Relaxed structures from a DFT study of a vacancy of N in Si3N4 (P63/m); on the N site with 3 Si at a mean 1.73 Å

They can include metastable forms, forms that only their symmetry keeps from distorting, and reference structures, such as a clean host or a free molecule. Many lattices were held, and may come from another functional. Learned potentials proposed many of the starting structures, and made any amorphous part.

A supercell with the defect (95 N and 72 Si atoms, charge +2, net moment 1 μB), relaxed in HSE06:
167
Lattice="0 -13.173 0 11.4082 -6.5865 0 -3.8027 6.5865 11.6245" pbc="T T T"
N 8.627 -15.345 0.726
Si 5.648 -14.569 0.726
Si 10.037 -14.322 0.727
N 5.206 -12.95 0.726
N 1.37 -11.202 0.726
N 8.97 -11.208 0.727
Si -0.221 -10.493 0.727
Si 7.392 -10.494 0.726
N 0 -8.782 0.729
N 7.606 -8.782 0.724
N 4.823 -8.75 0.727
Si 1.592 -8.118 0.727
Si 9.194 -8.112 0.726
Si 6.231 -7.741 0.726
N 1.412 -6.385 0.726
N 9.024 -6.388 0.727
N 5.197 -4.623 0.726
Si 3.574 -4.202 0.726
N 1.004 -2.189 0.726
Si 2.168 -0.984 0.726
N 10.388 -17.581 2.181
Si 7.862 -15.872 2.188
N 6.26 -15.136 2.187
N 2.37 -13.355 2.188
N 10.004 -13.379 2.181
Si 5.18 -11.989 2.203
Si 9.797 -11.659 2.181
Si 2.21 -11.598 2.19
N 3.804 -10.963 2.174
N 6.587 -10.998 2.179
Si 4.019 -9.241 2.182
N 2.426 -8.56 2.181
N 10.033 -8.556 2.18
N 6.197 -6.792 2.18
Si 1.336 -5.459 2.189
Si 9.001 -5.446 2.181
Si 6.042 -5.078 2.204
N -0.013 -4.397 2.174
N 2.776 -4.44 2.186
N 7.617 -4.399 2.174
Si 0.186 -2.693 2.204
N 3.802 -2.195 3.526
N 8.632 -15.348 3.636
Si 5.392 -14.68 3.636
Si 10.035 -14.323 3.639
N 5.2 -12.964 3.63
N 1.371 -11.195 3.637
N 8.977 -11.205 3.634
Si -0.218 -10.493 3.639
Si 7.395 -10.496 3.639
N 0 -8.782 3.638
N 4.821 -8.757 3.635
N 7.606 -8.782 3.629
Si 1.592 -8.115 3.639
Si 9.195 -8.107 3.639
Si 6.227 -7.743 3.639
N 1.405 -6.388 3.636
N 9.018 -6.383 3.635
N 5.187 -4.608 3.63
Si 3.605 -3.915 3.636
N 1.021 -2.188 3.63
Si 2.412 -1.164 3.637
Si 5.183 -12.014 5.094
Si 2.212 -11.652 5.087
N 3.801 -10.977 5.082
N 6.585 -10.998 5.085
Si 4.014 -9.26 5.088
N 2.426 -8.561 5.09
N -1.405 -6.791 5.09
N 6.197 -6.79 5.086
Si 1.38 -5.431 5.087
Si 8.987 -5.432 5.088
Si -1.593 -5.067 5.088
Si 6.018 -5.068 5.094
N 0.001 -4.392 5.082
N 2.787 -4.405 5.075
N 7.606 -4.389 5.082
Si 0.207 -2.677 5.095
Si 7.816 -2.675 5.087
N -1.374 -1.971 5.086
N 6.224 -1.971 5.075
N 2.397 -0.21 5.075
N -1.021 2.179 5.09
N 8.621 -15.344 6.537
N 5.21 -12.969 6.538
N 1.373 -11.207 6.537
N 8.979 -11.207 6.54
Si -0.211 -10.499 6.54
Si 7.394 -10.498 6.539
N 4.818 -8.758 6.54
N 7.605 -8.782 6.537
Si 1.592 -8.106 6.54
Si 9.197 -8.107 6.539
Si -1.381 -7.741 6.54
Si 6.225 -7.741 6.539
N 1.414 -6.38 6.537
N 9.019 -6.38 6.54
N 5.178 -4.614 6.539
Si 3.593 -3.912 6.536
N 1.021 -2.177 6.539
N 3.803 -2.195 6.511
Si 5.394 -1.519 6.536
Si 2.421 -1.156 6.536
N 0 -8.782 6.566
Si 5.184 -12.019 7.991
N 3.803 -10.977 7.995
N 6.585 -10.998 7.991
Si 4.014 -9.262 7.989
N 2.421 -8.559 8.001
N -1.404 -6.797 8.001
N 6.197 -6.79 7.991
Si 1.381 -5.427 7.983
Si -1.591 -5.065 7.988
Si 6.013 -5.067 7.991
N 0 -4.391 7.995
N 2.783 -4.409 7.988
N 7.606 -4.391 7.995
Si 0.211 -2.674 7.991
Si 7.812 -2.678 7.982
N -1.374 -1.972 7.991
N 6.23 -1.972 7.988
N 2.396 -0.205 7.988
Si -2.423 1.155 7.989
Si 2.216 1.518 7.983
N -1.017 2.183 8.001
Si 7.387 -10.494 9.439
N 4.829 -8.763 9.441
N 7.605 -8.782 9.447
Si 1.589 -8.094 9.44
Si -1.39 -7.75 9.44
Si 6.232 -7.737 9.44
N 1.399 -6.377 9.446
N -2.431 -4.608 9.44
N 5.174 -4.617 9.444
Si 3.593 -3.91 9.437
N 1.02 -2.172 9.444
N 3.803 -2.196 9.439
Si -2.211 -1.529 9.439
Si 5.392 -1.52 9.437
Si 2.424 -1.157 9.437
N -2.398 0.199 9.441
N 5.214 0.203 9.444
N 1.383 1.977 9.446
Si -0.199 2.671 9.44
N -2.783 4.4 9.446
N 0 -8.782 9.551
Si 5.198 -12.032 10.897
N 3.814 -10.985 10.903
N 6.586 -10.995 10.898
Si 4.06 -9.286 10.888
N 2.457 -8.55 10.89
N -1.432 -6.769 10.889
N 6.2 -6.792 10.898
Si 1.378 -5.403 10.873
Si 5.995 -5.072 10.897
Si -1.592 -5.011 10.887
N 0.002 -4.377 10.903
N 2.785 -4.411 10.896
N 7.593 -4.397 10.904
Si 0.216 -2.655 10.897
Si 7.792 -2.693 10.872
N -1.376 -1.973 10.898
N 6.23 -1.97 10.896
N 2.394 -0.206 10.896
Si -2.467 1.127 10.888
Si 2.239 1.508 10.873
N -1.027 2.147 10.89
